Relaxed surfaces of ZnSb2 (P41212)

Miller indices refer to the conventional cell with roughly a = 6.1 Å, c = 20.9 Å. A slab's termination, or an adsorbate's site, needn't be the most stable one. Unless it was free, the lattice is the bulk crystal's, which may come from another functional.

A (001) slab (16 Sb and 8 Zn atoms), relaxed in r2SCAN:
24
Lattice="5.9494 0 0 0 5.9494 0 0 0 33.365" pbc="T T F"
Sb 1.101 4.133 6.942
Zn 5.318 2.352 7.73
Sb 2.997 3.092 8.721
Sb 5.854 0.019 8.782
Zn 3.841 5.04 10.281
Sb 1.981 0.999 10.38
Sb 4.883 3.895 12.42
Zn 0.833 2.025 12.522
Sb 5.792 0.062 14.019
Sb 2.818 2.832 14.064
Zn 3.807 0.866 15.561
Sb 1.906 4.947 15.662
Sb 4.947 1.906 17.703
Zn 0.866 3.807 17.804
Sb 2.832 2.818 19.301
Sb 0.062 5.792 19.346
Zn 2.025 0.833 20.843
Sb 3.895 4.883 20.945
Sb 0.999 1.981 22.985
Zn 5.04 3.841 23.084
Sb 3.092 2.997 24.644
Sb 0.019 5.854 24.583
Zn 2.352 5.318 25.635
Sb 4.133 1.101 26.423

A (104) slab (48 Sb and 24 Zn atoms), relaxed in r2SCAN:
72
Lattice="5.9494 0 0 0 31.8251 0 0 0 24.3331" pbc="T T F"
Sb 2.767 7.613 6.858
Sb 3.068 31.378 6.853
Sb 3.26 15.665 7.143
Sb 1.888 28.831 7.088
Sb 3.95 20.941 7.223
Sb 2.794 23.546 7.26
Zn 3.611 5.388 7.853
Zn 2.426 13.383 8.021
Zn 1.211 0.852 8.131
Zn 4.67 8.795 8.185
Sb 1.342 17.248 8.265
Sb 4.661 25.219 8.258
Zn 3.765 27.679 8.495
Sb 1.968 3.411 8.572
Sb 4.072 11.4 8.632
Zn 2.128 19.7 8.631
Zn 5.161 15.886 9.049
Sb 4.916 31.644 9.048
Sb 1.01 7.799 9.083
Sb 0.03 21.226 9.13
Zn 0.736 23.756 9.086
Sb 5.853 5.185 9.233
Sb 0.093 13.355 9.22
Sb 5.912 29.038 9.192
Sb 2.949 26.938 11.029
Sb 3.044 2.95 11.175
Sb 3.131 10.912 11.238
Sb 2.813 19.034 11.171
Sb 3.925 16.428 11.333
Zn 3.822 0.435 11.365
Zn 2.124 8.451 11.385
Sb 2.008 24.314 11.352
Zn 0.916 28.588 11.613
Zn 5.017 4.68 11.678
Sb 4.956 20.793 11.739
Sb 1.045 12.797 11.793
Sb 4.019 6.966 12.54
Sb 1.981 30.795 12.594
Zn 2.042 15.082 12.655
Zn 3.891 23 12.72
Zn 5.099 11.311 12.948
Sb 0.951 3.334 13
Zn 0.847 19.327 12.968
Sb 4.983 27.274 12.981
Sb 0.156 8.85 13.095
Sb 5.787 0.729 13.162
Sb 0.069 16.812 13.158
Sb 5.924 24.65 13.304
Sb 3.068 6.407 15.113
Sb 2.879 14.578 15.1
Sb 2.937 22.549 15.141
Zn 3.711 27.832 15.247
Sb 3.005 30.361 15.203
Zn 2.187 3.877 15.284
Sb 3.985 11.963 15.25
Sb 1.941 19.943 15.285
Zn 5.103 0.062 15.702
Sb 1.097 8.362 15.701
Sb 4.943 16.352 15.761
Zn 0.791 23.908 15.838
Sb 4.317 2.514 16.068
Zn 1.696 10.967 16.149
Sb 1.686 26.369 16.075
Zn 4.186 18.91 16.202
Zn 5.4 6.379 16.312
Zn 0.637 14.374 16.48
Sb 5.769 28.041 17.073
Sb 0.975 30.647 17.11
Sb 0.286 4.097 17.19
Sb 4.863 22.757 17.245
Sb 5.741 12.15 17.475
Sb 0.093 20.209 17.48
